Relaxed structures from a DFT study of these cases:
- HfCl4 adsorbed on a full inhibitor layer of C6H6 (bound by C6H6 → C6H6*; 2.5 per nm²) on bare Ru(0001)
- the reaction HfCl4 → HfCl3* + Cl* at a full inhibitor layer of C6H6 (bound by C6H6 → C6H6*; 2.5 per nm²) on bare Ru(0001)
- HfCl4 adsorbed on a full inhibitor layer of C6H6 (bound by C6H6 → C6H6*; 2.5 per nm²), less one molecule per cell, on bare Ru(0001)
- the reaction HfCl4 → HfCl3* + Cl* at a full inhibitor layer of C6H6 (bound by C6H6 → C6H6*; 2.5 per nm²), less one molecule per cell, on bare Ru(0001)

They can include metastable forms and reference structures, such as a clean host or a free molecule. Learned potentials proposed many of the starting structures, and made any amorphous part.

A slab (C18Cl4H18HfRu100), relaxed in r2SCAN+rVV10 with the first 50 atoms held:
141
Lattice="13.485 0 0 -6.7425 11.6784 0 0 0 22.5" pbc="T T F"
Ru 0 1.557 6
Ru 2.697 1.557 6
Ru 5.394 1.557 6
Ru 8.091 1.557 6
Ru 10.788 1.557 6
Ru -1.349 3.893 6
Ru 1.348 3.893 6
Ru 4.045 3.893 6
Ru 6.742 3.893 6
Ru 9.439 3.893 6
Ru -2.697 6.229 6
Ru 0 6.229 6
Ru 2.697 6.229 6
Ru 5.394 6.229 6
Ru 8.091 6.229 6
Ru -4.046 8.564 6
Ru -1.349 8.564 6
Ru 1.348 8.564 6
Ru 4.045 8.564 6
Ru 6.742 8.564 6
Ru -5.394 10.9 6
Ru -2.697 10.9 6
Ru 0 10.9 6
Ru 2.697 10.9 6
Ru 5.394 10.9 6
Ru 1.348 0.779 8.126
Ru 4.045 0.779 8.126
Ru 6.742 0.779 8.126
Ru 9.439 0.779 8.126
Ru 12.136 0.779 8.126
Ru 0 3.114 8.126
Ru 2.697 3.114 8.126
Ru 5.394 3.114 8.126
Ru 8.091 3.114 8.126
Ru 10.788 3.114 8.126
Ru -1.349 5.45 8.126
Ru 1.348 5.45 8.126
Ru 4.045 5.45 8.126
Ru 6.742 5.45 8.126
Ru 9.439 5.45 8.126
Ru -2.697 7.786 8.126
Ru 0 7.786 8.126
Ru 2.697 7.786 8.126
Ru 5.394 7.786 8.126
Ru 8.091 7.786 8.126
Ru -4.046 10.121 8.126
Ru -1.349 10.121 8.126
Ru 1.348 10.121 8.126
Ru 4.045 10.121 8.126
Ru 6.742 10.121 8.126
Ru 2.699 1.56 10.229
Ru 8.088 1.567 10.234
Ru 10.785 1.557 10.236
Ru -1.344 3.891 10.229
Ru 9.441 3.902 10.208
Ru 0.006 6.229 10.24
Ru -4.048 8.551 10.237
Ru -1.349 8.571 10.229
Ru 4.044 8.567 10.233
Ru -2.715 10.904 10.232
Ru 2.693 10.897 10.249
Ru -0.006 1.562 10.252
Ru 5.403 1.556 10.28
Ru 1.344 3.897 10.259
Ru 4.048 3.899 10.26
Ru 6.734 3.888 10.265
Ru -2.688 6.23 10.262
Ru 2.709 6.231 10.273
Ru 5.391 6.219 10.26
Ru 8.082 6.23 10.269
Ru 1.348 8.574 10.257
Ru 6.741 8.561 10.251
Ru -5.394 10.894 10.258
Ru -0.007 10.899 10.267
Ru 5.397 10.9 10.253
Ru 1.366 0.763 12.266
Ru 4.028 0.778 12.282
Ru 6.796 0.772 12.349
Ru 9.443 0.807 12.271
Ru 12.158 0.799 12.296
Ru 2.708 3.106 12.271
Ru 8.134 3.107 12.286
Ru -1.332 5.44 12.323
Ru 1.367 5.445 12.302
Ru 4.025 5.426 12.299
Ru 9.43 5.427 12.269
Ru -0.019 7.767 12.276
Ru 5.393 7.784 12.344
Ru 8.094 7.789 12.283
Ru -1.34 10.138 12.341
Ru 1.347 10.114 12.288
Ru 6.732 10.161 12.282
Ru 0.058 3.069 12.383
Ru 5.341 3.097 12.366
Ru 10.758 3.117 12.383
Ru 6.778 5.456 12.363
Ru -2.683 7.751 12.374
Ru 2.659 7.787 12.353
Ru -4.118 10.118 12.384
Ru 4.066 10.171 12.364
C -0.918 2.165 14.398
C -0.002 4.449 14.392
C -1.33 5.02 14.434
C 4.221 7.28 14.443
C -1.84 8.344 14.432
C -4.207 9.091 14.432
C 2.63 9.176 14.421
C 5.058 9.617 14.432
C -2.373 10.766 14.412
C 11.22 2.696 14.484
C 0.215 3.04 14.513
C 11.03 4.104 14.468
C 2.862 7.762 14.493
C -3.229 8.007 14.467
C 5.324 8.191 14.471
C -1.399 9.724 14.461
C 3.722 10.117 14.497
C -3.784 10.456 14.488
H 4.678 0.083 14.725
H 12.717 1.123 14.691
Hf 7.208 3.086 14.665
H 0.839 5.099 14.652
H 1.647 9.54 14.718
H 5.865 10.278 14.747
Cl 7.287 0.599 14.808
Cl 4.756 3.069 14.828
Cl 7.17 5.573 14.835
H 4.407 6.253 14.756
H -1.114 7.624 14.792
H 8.277 8.862 14.792
H 10.452 2.068 14.918
H 1.166 2.668 14.879
H 10.097 4.491 14.861
H -3.54 7.066 14.91
H 2.101 7.125 14.929
H 6.246 7.863 14.932
H -0.444 9.938 14.92
H 3.521 11.103 14.903
H -4.448 11.207 14.901
H -1.453 5.933 15.001
Cl 8.582 3.093 16.631

A slab (C18Cl4H18HfRu100), relaxed in r2SCAN+rVV10 with the first 50 atoms held:
141
Lattice="13.485 0 0 -6.7425 11.6784 0 0 0 22.5" pbc="T T F"
Ru 0 1.557 6
Ru 2.697 1.557 6
Ru 5.394 1.557 6
Ru 8.091 1.557 6
Ru 10.788 1.557 6
Ru -1.349 3.893 6
Ru 1.348 3.893 6
Ru 4.045 3.893 6
Ru 6.742 3.893 6
Ru 9.439 3.893 6
Ru -2.697 6.229 6
Ru 0 6.229 6
Ru 2.697 6.229 6
Ru 5.394 6.229 6
Ru 8.091 6.229 6
Ru -4.046 8.564 6
Ru -1.349 8.564 6
Ru 1.348 8.564 6
Ru 4.045 8.564 6
Ru 6.742 8.564 6
Ru -5.394 10.9 6
Ru -2.697 10.9 6
Ru 0 10.9 6
Ru 2.697 10.9 6
Ru 5.394 10.9 6
Ru 1.348 0.779 8.126
Ru 4.045 0.779 8.126
Ru 6.742 0.779 8.126
Ru 9.439 0.779 8.126
Ru 12.136 0.779 8.126
Ru 0 3.114 8.126
Ru 2.697 3.114 8.126
Ru 5.394 3.114 8.126
Ru 8.091 3.114 8.126
Ru 10.788 3.114 8.126
Ru -1.349 5.45 8.126
Ru 1.348 5.45 8.126
Ru 4.045 5.45 8.126
Ru 6.742 5.45 8.126
Ru 9.439 5.45 8.126
Ru -2.697 7.786 8.126
Ru 0 7.786 8.126
Ru 2.697 7.786 8.126
Ru 5.394 7.786 8.126
Ru 8.091 7.786 8.126
Ru -4.046 10.121 8.126
Ru -1.349 10.121 8.126
Ru 1.348 10.121 8.126
Ru 4.045 10.121 8.126
Ru 6.742 10.121 8.126
Ru 2.698 1.545 10.236
Ru 8.091 1.562 10.228
Ru 10.792 1.557 10.245
Ru -1.344 3.895 10.225
Ru 4.043 3.893 10.212
Ru 9.449 3.897 10.197
Ru -2.701 6.239 10.242
Ru -4.045 8.556 10.245
Ru -1.358 8.552 10.227
Ru 4.05 8.563 10.232
Ru 6.737 8.562 10.247
Ru -2.7 10.902 10.237
Ru 0.009 10.898 10.244
Ru 5.399 1.547 10.27
Ru -0.012 1.566 10.269
Ru 1.338 3.897 10.251
Ru 6.733 3.883 10.279
Ru 0.006 6.222 10.251
Ru 2.706 6.231 10.269
Ru 5.391 6.216 10.292
Ru 8.083 6.224 10.272
Ru 1.352 8.574 10.253
Ru -5.405 10.904 10.253
Ru 2.699 10.897 10.264
Ru 5.39 10.897 10.267
Ru 1.324 0.754 12.277
Ru 6.77 0.785 12.293
Ru 9.399 0.817 12.326
Ru 12.158 0.786 12.297
Ru 2.718 3.084 12.271
Ru 8.149 3.125 12.253
Ru 10.778 3.123 12.321
Ru 4.037 5.393 12.303
Ru 1.333 5.456 12.296
Ru 9.434 5.466 12.278
Ru -2.707 7.834 12.342
Ru 0.001 7.783 12.269
Ru 2.679 7.777 12.335
Ru 8.107 7.761 12.282
Ru -4.12 10.118 12.331
Ru -1.293 10.119 12.338
Ru 1.351 10.113 12.285
Ru 6.721 10.153 12.3
Ru 4.034 0.712 12.355
Ru 0.046 3.11 12.373
Ru 5.371 3.068 12.43
Ru 6.794 5.44 12.375
Ru -1.366 5.487 12.351
Ru 5.418 7.771 12.358
Ru 4.05 10.169 12.367
Cl 3.936 3.784 14.308
C -1.23 2.534 14.415
C 11.064 3.346 14.442
C 0.196 4.54 14.395
C -2.267 4.787 14.438
C -2.769 8.623 14.413
C -4 9.414 14.449
C 2.854 9.359 14.407
C 5.312 9.561 14.391
C -2.744 11.605 14.432
Hf 6.93 2.948 14.548
C 0.076 3.112 14.513
C -0.976 5.389 14.48
C 4.263 7.331 14.499
C 2.947 7.92 14.476
C 5.44 8.129 14.5
C -1.53 9.393 14.471
C 4.025 10.184 14.501
C -3.983 10.838 14.458
C -1.519 10.812 14.474
Cl 8.55 0.996 14.75
H 12.152 1.481 14.689
H 1.158 4.978 14.676
H 1.903 9.821 14.684
H 6.183 10.167 14.661
H 10.361 5.377 14.758
H 4.357 6.307 14.837
H -4.903 8.91 14.789
H -0.636 8.88 14.821
H -0.626 11.308 14.839
H -4.882 11.354 14.789
H 0.906 2.529 14.894
H 10.189 2.933 14.928
H -0.856 6.386 14.89
H 2.135 7.375 14.946
H 6.35 7.72 14.917
H 3.937 11.186 14.899
H 4.009 0.847 15.014
Cl 7.136 5.313 15.044
H -2.789 7.696 14.989
Cl 5.937 2.056 16.549

A slab (C18Cl4H18HfRu100), relaxed in r2SCAN+rVV10 with the first 50 atoms held:
141
Lattice="13.485 0 0 -6.7425 11.6784 0 0 0 22.5" pbc="T T F"
Ru 0 1.557 6
Ru 2.697 1.557 6
Ru 5.394 1.557 6
Ru 8.091 1.557 6
Ru 10.788 1.557 6
Ru -1.349 3.893 6
Ru 1.348 3.893 6
Ru 4.045 3.893 6
Ru 6.742 3.893 6
Ru 9.439 3.893 6
Ru -2.697 6.229 6
Ru 0 6.229 6
Ru 2.697 6.229 6
Ru 5.394 6.229 6
Ru 8.091 6.229 6
Ru -4.046 8.564 6
Ru -1.349 8.564 6
Ru 1.348 8.564 6
Ru 4.045 8.564 6
Ru 6.742 8.564 6
Ru -5.394 10.9 6
Ru -2.697 10.9 6
Ru 0 10.9 6
Ru 2.697 10.9 6
Ru 5.394 10.9 6
Ru 1.348 0.779 8.126
Ru 4.045 0.779 8.126
Ru 6.742 0.779 8.126
Ru 9.439 0.779 8.126
Ru 12.136 0.779 8.126
Ru 0 3.114 8.126
Ru 2.697 3.114 8.126
Ru 5.394 3.114 8.126
Ru 8.091 3.114 8.126
Ru 10.788 3.114 8.126
Ru -1.349 5.45 8.126
Ru 1.348 5.45 8.126
Ru 4.045 5.45 8.126
Ru 6.742 5.45 8.126
Ru 9.439 5.45 8.126
Ru -2.697 7.786 8.126
Ru 0 7.786 8.126
Ru 2.697 7.786 8.126
Ru 5.394 7.786 8.126
Ru 8.091 7.786 8.126
Ru -4.046 10.121 8.126
Ru -1.349 10.121 8.126
Ru 1.348 10.121 8.126
Ru 4.045 10.121 8.126
Ru 6.742 10.121 8.126
Ru 2.699 1.561 10.23
Ru 8.088 1.567 10.234
Ru 10.785 1.557 10.237
Ru -1.344 3.892 10.228
Ru 9.442 3.902 10.207
Ru 0.006 6.229 10.241
Ru -4.048 8.551 10.237
Ru -1.35 8.572 10.229
Ru 4.044 8.566 10.235
Ru -2.715 10.905 10.231
Ru 2.693 10.898 10.248
Ru -0.006 1.562 10.251
Ru 5.403 1.556 10.281
Ru 1.345 3.897 10.26
Ru 4.048 3.9 10.26
Ru 6.733 3.888 10.265
Ru -2.688 6.23 10.261
Ru 2.709 6.231 10.273
Ru 5.39 6.219 10.259
Ru 8.082 6.231 10.269
Ru 1.348 8.575 10.255
Ru 6.74 8.561 10.251
Ru -5.394 10.894 10.258
Ru -0.007 10.899 10.268
Ru 5.397 10.9 10.252
Ru 1.367 0.763 12.266
Ru 4.029 0.776 12.281
Ru 6.797 0.772 12.349
Ru 9.443 0.807 12.272
Ru 12.159 0.8 12.298
Ru 2.709 3.106 12.271
Ru 8.135 3.108 12.285
Ru -1.332 5.44 12.32
Ru 1.368 5.445 12.302
Ru 4.025 5.429 12.298
Ru 9.43 5.428 12.269
Ru -0.02 7.768 12.275
Ru 5.391 7.781 12.346
Ru 8.095 7.789 12.282
Ru -1.341 10.142 12.342
Ru 1.348 10.112 12.286
Ru 6.731 10.161 12.281
Ru 0.06 3.07 12.383
Ru 5.342 3.097 12.367
Ru 10.757 3.117 12.384
Ru 6.779 5.455 12.363
Ru -2.682 7.752 12.372
Ru 2.658 7.791 12.354
Ru -4.117 10.117 12.382
Ru 4.068 10.169 12.362
C -0.913 2.158 14.394
C 0.003 4.442 14.391
C -1.327 5.013 14.431
C -1.835 8.342 14.435
C -4.197 9.102 14.433
C 2.625 9.142 14.423
C 5.047 9.624 14.433
C -2.353 10.767 14.415
C 11.225 2.69 14.486
C 0.22 3.034 14.512
C 11.035 4.097 14.472
C 4.25 7.275 14.452
C 2.882 7.733 14.494
C -3.225 8.013 14.468
C 5.336 8.203 14.476
C -1.387 9.719 14.463
C 3.703 10.102 14.494
C -3.766 10.465 14.482
H 0.844 5.092 14.65
H 4.704 0.08 14.734
H 12.723 1.117 14.691
Hf 7.213 3.088 14.664
H 1.639 9.489 14.727
Cl 7.3 0.599 14.805
Cl 4.762 3.068 14.831
Cl 7.178 5.575 14.833
H 4.452 6.252 14.767
H -1.114 7.617 14.794
H 8.287 8.88 14.795
H 5.841 10.298 14.751
H 10.457 2.06 14.917
H 1.172 2.663 14.875
H 10.103 4.483 14.867
H -3.542 7.072 14.908
H 2.131 7.081 14.924
H 6.268 7.889 14.923
H -0.427 9.927 14.914
H 3.485 11.085 14.897
H -4.426 11.22 14.894
H -1.448 5.928 14.995
Cl 8.584 3.094 16.632

A slab (C18H18Ru100), relaxed in r2SCAN+rVV10 with the first 50 atoms held:
136
Lattice="13.485 0 0 -6.7425 11.6784 0 0 0 22.5" pbc="T T F"
Ru 0 1.557 6
Ru 2.697 1.557 6
Ru 5.394 1.557 6
Ru 8.091 1.557 6
Ru 10.788 1.557 6
Ru -1.349 3.893 6
Ru 1.348 3.893 6
Ru 4.045 3.893 6
Ru 6.742 3.893 6
Ru 9.439 3.893 6
Ru -2.697 6.229 6
Ru 0 6.229 6
Ru 2.697 6.229 6
Ru 5.394 6.229 6
Ru 8.091 6.229 6
Ru -4.046 8.564 6
Ru -1.349 8.564 6
Ru 1.348 8.564 6
Ru 4.045 8.564 6
Ru 6.742 8.564 6
Ru -5.394 10.9 6
Ru -2.697 10.9 6
Ru 0 10.9 6
Ru 2.697 10.9 6
Ru 5.394 10.9 6
Ru 1.348 0.779 8.126
Ru 4.045 0.779 8.126
Ru 6.742 0.779 8.126
Ru 9.439 0.779 8.126
Ru 12.136 0.779 8.126
Ru 0 3.114 8.126
Ru 2.697 3.114 8.126
Ru 5.394 3.114 8.126
Ru 8.091 3.114 8.126
Ru 10.788 3.114 8.126
Ru -1.349 5.45 8.126
Ru 1.348 5.45 8.126
Ru 4.045 5.45 8.126
Ru 6.742 5.45 8.126
Ru 9.439 5.45 8.126
Ru -2.697 7.786 8.126
Ru 0 7.786 8.126
Ru 2.697 7.786 8.126
Ru 5.394 7.786 8.126
Ru 8.091 7.786 8.126
Ru -4.046 10.121 8.126
Ru -1.349 10.121 8.126
Ru 1.348 10.121 8.126
Ru 4.045 10.121 8.126
Ru 6.742 10.121 8.126
Ru 2.703 1.56 10.245
Ru 8.091 1.566 10.242
Ru 10.789 1.556 10.232
Ru -1.348 3.89 10.229
Ru 0.005 6.232 10.243
Ru -4.041 8.556 10.24
Ru -1.341 8.574 10.236
Ru 4.044 8.565 10.225
Ru -2.711 10.906 10.227
Ru -0.006 1.563 10.258
Ru 5.387 1.556 10.253
Ru 1.347 3.899 10.257
Ru 4.048 3.896 10.263
Ru 6.741 3.894 10.254
Ru 9.44 3.901 10.252
Ru -2.692 6.229 10.259
Ru 2.705 6.23 10.271
Ru 5.387 6.223 10.251
Ru 8.087 6.233 10.258
Ru 1.35 8.568 10.251
Ru 6.746 8.566 10.254
Ru -5.394 10.899 10.261
Ru -0.002 10.904 10.259
Ru 2.695 10.9 10.264
Ru 5.396 10.897 10.259
Ru 1.354 0.769 12.276
Ru 4.054 0.814 12.304
Ru 6.793 0.809 12.285
Ru 9.4 0.795 12.278
Ru 12.154 0.786 12.314
Ru 2.742 3.102 12.293
Ru 5.402 3.118 12.306
Ru 8.049 3.11 12.296
Ru -1.343 5.445 12.327
Ru 1.362 5.442 12.3
Ru 4.048 5.392 12.322
Ru 6.773 5.417 12.296
Ru 9.387 5.443 12.293
Ru -0.006 7.766 12.288
Ru 2.665 7.774 12.341
Ru 5.428 7.76 12.343
Ru 8.104 7.756 12.288
Ru 1.339 10.158 12.301
Ru 4.048 10.163 12.343
Ru 6.749 10.16 12.301
Ru 0.049 3.093 12.36
Ru 10.739 3.103 12.364
Ru -2.679 7.769 12.373
Ru -4.112 10.123 12.395
Ru -1.31 10.169 12.354
C -1.228 2.166 14.402
C 10.858 4.202 14.433
C -0.149 4.384 14.425
C -1.439 5.041 14.437
C 4.12 7.156 14.399
C -1.701 8.438 14.426
C 2.832 9.265 14.428
C 5.299 9.328 14.409
C -2.218 10.866 14.399
C 10.955 2.782 14.499
C -0.034 2.962 14.505
C 2.847 7.829 14.475
C 5.353 7.89 14.479
C -3.091 8.108 14.483
C -4.064 9.196 14.47
C -1.252 9.815 14.471
C 4.046 10.029 14.488
C -3.637 10.558 14.475
H 4.838 0.182 14.716
H 12.344 1.11 14.68
H 9.919 4.658 14.747
H 0.722 4.972 14.72
H 4.147 6.098 14.673
H -0.973 7.697 14.75
H 1.914 9.778 14.715
H 6.199 9.884 14.683
H 10.121 2.198 14.872
H 0.88 2.515 14.88
H -3.395 7.17 14.936
H 2.002 7.308 14.912
H 6.229 7.408 14.898
H -5.056 8.97 14.853
H -0.278 10.023 14.898
H 4.015 11.029 14.904
H -4.294 11.318 14.884
H -1.511 5.969 14.991

A slab (C18Cl4H18HfRu100), relaxed in r2SCAN+rVV10 with the first 50 atoms held:
141
Lattice="13.485 0 0 -6.7425 11.6784 0 0 0 22.5" pbc="T T F"
Ru 0 1.557 6
Ru 2.697 1.557 6
Ru 5.394 1.557 6
Ru 8.091 1.557 6
Ru 10.788 1.557 6
Ru -1.349 3.893 6
Ru 1.348 3.893 6
Ru 4.045 3.893 6
Ru 6.742 3.893 6
Ru 9.439 3.893 6
Ru -2.697 6.229 6
Ru 0 6.229 6
Ru 2.697 6.229 6
Ru 5.394 6.229 6
Ru 8.091 6.229 6
Ru -4.046 8.564 6
Ru -1.349 8.564 6
Ru 1.348 8.564 6
Ru 4.045 8.564 6
Ru 6.742 8.564 6
Ru -5.394 10.9 6
Ru -2.697 10.9 6
Ru 0 10.9 6
Ru 2.697 10.9 6
Ru 5.394 10.9 6
Ru 1.348 0.779 8.126
Ru 4.045 0.779 8.126
Ru 6.742 0.779 8.126
Ru 9.439 0.779 8.126
Ru 12.136 0.779 8.126
Ru 0 3.114 8.126
Ru 2.697 3.114 8.126
Ru 5.394 3.114 8.126
Ru 8.091 3.114 8.126
Ru 10.788 3.114 8.126
Ru -1.349 5.45 8.126
Ru 1.348 5.45 8.126
Ru 4.045 5.45 8.126
Ru 6.742 5.45 8.126
Ru 9.439 5.45 8.126
Ru -2.697 7.786 8.126
Ru 0 7.786 8.126
Ru 2.697 7.786 8.126
Ru 5.394 7.786 8.126
Ru 8.091 7.786 8.126
Ru -4.046 10.121 8.126
Ru -1.349 10.121 8.126
Ru 1.348 10.121 8.126
Ru 4.045 10.121 8.126
Ru 6.742 10.121 8.126
Ru 2.699 1.546 10.236
Ru 8.092 1.563 10.228
Ru 10.793 1.557 10.245
Ru -1.345 3.896 10.224
Ru 4.042 3.893 10.211
Ru 9.448 3.898 10.197
Ru -2.701 6.239 10.244
Ru -4.045 8.556 10.244
Ru -1.358 8.552 10.228
Ru 4.049 8.564 10.233
Ru 6.737 8.562 10.246
Ru -2.699 10.903 10.238
Ru 0.008 10.899 10.246
Ru 5.398 1.547 10.273
Ru -0.012 1.567 10.268
Ru 1.338 3.897 10.252
Ru 6.733 3.884 10.28
Ru 0.005 6.222 10.252
Ru 2.705 6.232 10.269
Ru 5.39 6.216 10.291
Ru 8.083 6.224 10.272
Ru 1.351 8.575 10.252
Ru -5.406 10.904 10.253
Ru 2.7 10.897 10.262
Ru 5.39 10.897 10.266
Ru 1.325 0.754 12.276
Ru 6.775 0.787 12.297
Ru 9.402 0.817 12.321
Ru 12.159 0.786 12.296
Ru 2.718 3.084 12.272
Ru 8.15 3.126 12.255
Ru 10.777 3.121 12.32
Ru 4.037 5.394 12.301
Ru -1.364 5.487 12.349
Ru 1.333 5.458 12.296
Ru 9.433 5.465 12.28
Ru -2.708 7.833 12.342
Ru 0.001 7.784 12.269
Ru 2.678 7.778 12.336
Ru 8.107 7.762 12.281
Ru -4.121 10.119 12.331
Ru -1.295 10.119 12.34
Ru 1.35 10.11 12.284
Ru 6.719 10.152 12.298
Ru 4.033 0.712 12.357
Ru 0.045 3.107 12.373
Ru 5.366 3.069 12.426
Ru 6.794 5.441 12.376
Ru 5.415 7.77 12.361
Ru 4.054 10.168 12.368
Cl 3.939 3.791 14.313
C -1.218 2.526 14.416
C 11.063 3.32 14.442
C 0.177 4.552 14.394
C -2.289 4.762 14.435
C -2.783 8.612 14.414
C 2.849 9.337 14.415
C -4.01 9.409 14.446
C 5.303 9.589 14.395
C -2.745 11.596 14.434
Hf 6.907 2.969 14.544
C 0.079 3.124 14.514
C -1.006 5.384 14.479
C 4.299 7.337 14.493
C 2.969 7.901 14.475
C 5.458 8.159 14.501
C -1.541 9.377 14.472
C 4.003 10.185 14.504
C -3.987 10.834 14.458
C -1.523 10.797 14.477
Cl 8.493 0.978 14.716
H 12.179 1.472 14.693
H 1.134 5.006 14.67
H 1.889 9.78 14.691
H 6.161 10.211 14.669
H 10.329 5.341 14.751
H 4.412 6.316 14.832
H -4.916 8.909 14.786
H -0.649 8.86 14.822
H -0.629 11.288 14.845
H -4.884 11.353 14.789
H 0.919 2.555 14.895
H 10.192 2.894 14.925
H -0.903 6.383 14.89
H 2.17 7.339 14.948
H 6.376 7.767 14.918
H 3.893 11.187 14.896
H 4.012 0.837 15.017
Cl 7.129 5.332 15.038
H -2.808 7.686 14.99
Cl 5.939 2.067 16.556

A slab (C18Cl4H18HfRu100), relaxed in r2SCAN+rVV10 with the first 50 atoms held:
141
Lattice="13.485 0 0 -6.7425 11.6784 0 0 0 22.5" pbc="T T F"
Ru 0 1.557 6
Ru 2.697 1.557 6
Ru 5.394 1.557 6
Ru 8.091 1.557 6
Ru 10.788 1.557 6
Ru -1.349 3.893 6
Ru 1.348 3.893 6
Ru 4.045 3.893 6
Ru 6.742 3.893 6
Ru 9.439 3.893 6
Ru -2.697 6.229 6
Ru 0 6.229 6
Ru 2.697 6.229 6
Ru 5.394 6.229 6
Ru 8.091 6.229 6
Ru -4.046 8.564 6
Ru -1.349 8.564 6
Ru 1.348 8.564 6
Ru 4.045 8.564 6
Ru 6.742 8.564 6
Ru -5.394 10.9 6
Ru -2.697 10.9 6
Ru 0 10.9 6
Ru 2.697 10.9 6
Ru 5.394 10.9 6
Ru 1.348 0.779 8.126
Ru 4.045 0.779 8.126
Ru 6.742 0.779 8.126
Ru 9.439 0.779 8.126
Ru 12.136 0.779 8.126
Ru 0 3.114 8.126
Ru 2.697 3.114 8.126
Ru 5.394 3.114 8.126
Ru 8.091 3.114 8.126
Ru 10.788 3.114 8.126
Ru -1.349 5.45 8.126
Ru 1.348 5.45 8.126
Ru 4.045 5.45 8.126
Ru 6.742 5.45 8.126
Ru 9.439 5.45 8.126
Ru -2.697 7.786 8.126
Ru 0 7.786 8.126
Ru 2.697 7.786 8.126
Ru 5.394 7.786 8.126
Ru 8.091 7.786 8.126
Ru -4.046 10.121 8.126
Ru -1.349 10.121 8.126
Ru 1.348 10.121 8.126
Ru 4.045 10.121 8.126
Ru 6.742 10.121 8.126
Ru 2.689 1.554 10.237
Ru 8.084 1.562 10.229
Ru -1.349 3.892 10.221
Ru 1.34 3.897 10.25
Ru 4.045 3.896 10.216
Ru 9.444 3.892 10.211
Ru -2.702 6.234 10.242
Ru 0.004 6.223 10.247
Ru -4.053 8.568 10.24
Ru -1.35 8.553 10.215
Ru 4.046 8.568 10.228
Ru -2.698 10.907 10.236
Ru 0 10.895 10.241
Ru -0.013 1.559 10.262
Ru 5.405 1.56 10.262
Ru 10.786 1.559 10.252
Ru 6.726 3.887 10.268
Ru 2.705 6.229 10.272
Ru 5.381 6.225 10.276
Ru 8.084 6.232 10.26
Ru 1.355 8.57 10.259
Ru 6.738 8.566 10.259
Ru -5.387 10.89 10.271
Ru 2.693 10.902 10.264
Ru 5.391 10.899 10.271
Ru 1.319 0.765 12.274
Ru 4.036 0.782 12.295
Ru 6.745 0.793 12.285
Ru 9.392 0.809 12.342
Ru 12.155 0.781 12.303
Ru 2.723 3.089 12.276
Ru 8.099 3.137 12.274
Ru 10.77 3.117 12.316
Ru 4.046 5.396 12.313
Ru 9.412 5.443 12.281
Ru -1.36 5.467 12.334
Ru 1.318 5.463 12.294
Ru 6.798 5.451 12.308
Ru -2.7 7.787 12.31
Ru 0.006 7.786 12.274
Ru 2.675 7.772 12.337
Ru 8.097 7.751 12.303
Ru -1.316 10.125 12.332
Ru 1.334 10.127 12.289
Ru 4.036 10.162 12.348
Ru 6.731 10.165 12.308
Ru 0.054 3.101 12.379
Ru 5.428 7.769 12.358
Ru -4.087 10.147 12.431
Ru 5.404 3.079 12.452
Cl 3.949 3.765 14.304
C -1.177 2.458 14.398
C 11.098 3.245 14.437
C 0.199 4.493 14.384
C -2.27 4.68 14.434
C -2.867 8.132 14.43
C -4.129 8.859 14.399
C -1.65 8.902 14.449
C 5.365 9.337 14.393
C 2.894 9.389 14.404
C -2.951 10.998 14.362
C 0.114 3.065 14.512
C -0.994 5.316 14.461
C 4.093 7.235 14.506
C 2.853 7.95 14.488
C 5.354 7.904 14.512
C 4.142 10.091 14.482
C -1.666 10.325 14.456
H 3.788 0.39 14.602
Hf 6.994 2.669 14.648
C -4.172 10.278 14.561
H 12.226 1.401 14.668
H 1.15 4.957 14.664
H 8.46 8.286 14.659
H 1.994 9.937 14.688
H 6.289 9.86 14.658
H 10.335 5.232 14.755
H 4.08 6.206 14.838
H -0.734 8.41 14.772
Cl 8.746 0.921 14.893
H 0.959 2.501 14.892
H 10.236 2.815 14.923
H -0.894 6.304 14.892
H -2.871 7.174 14.935
H 6.211 7.385 14.925
H 1.979 7.482 14.929
H -5.05 10.78 14.95
H -0.839 10.871 14.891
H 4.164 11.093 14.89
Cl 7.425 4.755 15.713
Cl 5.641 1.534 16.264
